Relaxed crystal structures

LaRh3In2 (P6/mmm), relaxed in r2SCAN:
{"group": "P6/mmm", "cell": {"a": 5.792, "c": 4.136}, "sites": [["La", "1a", 0, 0, 0], ["In", "2c", "1/3", "2/3", 0], ["Rh", "3g", 0.5, 0, 0.5]]}

La2Rh15In2 (R-3m), relaxed in r2SCAN:
{"group": "R-3m", "cell": {"a": 9.027, "c": 13.368}, "sites": [["La", "6c", 0, 0, 0.351], ["In", "6c", 0, 0, 0.1035], ["Rh", "9d", 0.5, 0, 0.5], ["Rh", "18f", 0.302, 0, 0], ["Rh", "18h", 0.4998, 0.5002, 0.1515]]}

LaRh2In3 (P6/mmm), relaxed in r2SCAN:
{"group": "P6/mmm", "cell": {"a": 5.91, "c": 4.296}, "sites": [["La", "1a", 0, 0, 0], ["Rh", "2c", "1/3", "2/3", 0], ["In", "3g", 0.5, 0, 0.5]]}

LaRh4In4 (I4/mmm), relaxed in r2SCAN:
{"group": "I4/mmm", "cell": {"a": 4.411, "c": 18.041}, "sites": [["La", "2a", 0, 0, 0], ["Rh", "4e", 0, 0, 0.43], ["In", "8g", 0, 0.5, 0.1566], ["Rh", "4e", 0, 0, 0.2504]]}

LaRh4In4 (I4/mmm), relaxed in r2SCAN:
{"group": "I4/mmm", "cell": {"a": 4.455, "c": 17.818}, "sites": [["La", "2a", 0, 0, 0], ["In", "4e", 0, 0, 0.4215], ["Rh", "8g", 0, 0.5, 0.1583], ["In", "4e", 0, 0, 0.2436]]}

LaRh4In4 (P4/nmm), relaxed in r2SCAN:
{"group": "P4/nmm", "origin": 2, "cell": {"a": 4.524, "c": 17.192}, "sites": [["La", "2c", 0.25, 0.25, 0.3572], ["In", "2a", 0.75, 0.25, 0], ["Rh", "2c", 0.25, 0.25, 0.0922], ["Rh", "2c", 0.25, 0.25, 0.9058], ["In", "4f", 0.75, 0.25, 0.1893], ["Rh", "2c", 0.25, 0.25, 0.7294], ["In", "2c", 0.25, 0.25, 0.5781], ["Rh", "2b", 0.75, 0.25, 0.5]]}

LaRh3In3 (I4/mmm), relaxed in r2SCAN:
{"group": "I4/mmm", "cell": {"a": 4.531, "c": 27.899}, "sites": [["La", "4e", 0, 0, 0.1625], ["Rh", "2a", 0, 0, 0], ["Rh", "2b", 0, 0, 0.5], ["In", "8g", 0, 0.5, 0.0586], ["Rh", "4e", 0, 0, 0.3912], ["In", "4e", 0, 0, 0.298], ["Rh", "4d", 0, 0.5, 0.25]]}
